Relaxed surfaces of Na6B2O7 (Pc)

Miller indices refer to the conventional cell with roughly a = 5.7 Å, b = 8.2 Å, c = 10.2 Å, beta = 129.0°. A slab's termination, or an adsorbate's site, needn't be the most stable one. Unless it was free, the lattice is the bulk crystal's, which may come from another functional.

A (10-2) slab (12 B, 36 Na and 42 O atoms), relaxed in r2SCAN with the first 30 atoms held:
90
Lattice="8.4435 0 0 0 9.3193 0 0 0 27.6274" pbc="T T F"
O 6.088 3.302 11.974
O 2.356 7.962 11.974
Na 8.303 3.584 12.114
Na 0.14 8.244 12.114
Na 6.494 0.703 12.715
Na 2.992 0.871 12.735
Na 1.949 5.363 12.715
Na 5.451 5.53 12.735
O 0.789 1.561 12.857
O 7.654 6.22 12.857
O 5.835 2.75 13.325
O 2.608 7.409 13.325
O 3.792 4.054 13.407
O 4.651 8.713 13.407
B 0.698 0.853 14.045
B 4.656 3.2 14.002
B 7.745 5.512 14.045
B 3.787 7.86 14.002
O 0.312 4.588 14.228
O 8.131 9.248 14.228
Na 2.053 3.26 14.685
Na 6.391 7.919 14.685
O 1.659 1.01 15.058
O 6.785 5.669 15.058
Na 7.164 3.1 15.178
Na 1.28 7.759 15.178
O 4.617 2.738 15.268
O 3.827 7.397 15.268
Na 4.003 0.495 15.654
Na 4.441 5.155 15.654
O 2.391 1.538 7.2
O 6.053 6.198 7.2
Na 2.88 3.76 7.562
Na 5.564 8.42 7.562
Na 0.242 1.87 7.799
Na 8.201 6.53 7.799
Na 6.334 4.039 8.263
Na 2.11 8.698 8.263
O 7.389 0.158 8.379
O 1.054 4.818 8.379
O 2.461 1.503 8.701
O 5.982 6.163 8.701
O 4.555 2.759 8.786
O 3.888 7.419 8.786
B 3.692 1.904 9.361
B 4.752 6.564 9.361
B 0.771 4.12 9.534
B 7.673 8.78 9.534
O 8.144 3.219 9.576
O 0.299 7.878 9.576
Na 6.329 1.798 10.03
Na 2.115 6.457 10.03
O 3.715 1.428 10.627
O 4.729 6.088 10.627
Na 1.281 1.767 10.686
O 1.56 4.276 10.679
Na 7.162 6.427 10.686
O 6.883 8.936 10.679
Na 3.99 3.831 11.021
Na 4.454 8.49 11.021
Na 8.278 0.289 16.651
O 2.423 4.563 16.713
Na 0.165 4.949 16.651
O 6.02 9.223 16.713
Na 5.462 2.215 17.248
Na 2.981 6.875 17.248
Na 1.859 2.182 17.296
O 7.819 2.827 17.3
Na 6.585 6.841 17.296
O 0.625 7.487 17.3
O 3.698 0.882 18.026
O 4.746 5.542 18.026
O 2.787 4.095 18.076
O 5.657 8.754 18.076
B 7.733 2.158 18.513
B 0.711 6.818 18.513
B 4.529 0.063 18.699
B 3.914 4.723 18.699
O 0.273 1.252 18.867
O 8.171 5.912 18.867
Na 6.497 4.56 19.246
Na 1.946 9.219 19.246
O 6.594 2.314 19.306
O 1.849 6.974 19.306
Na 6.953 0.117 19.848
Na 1.491 4.776 19.848
O 3.977 4.433 20.027
O 4.467 9.092 20.027
Na 4.487 2.214 20.125
Na 3.957 6.874 20.125
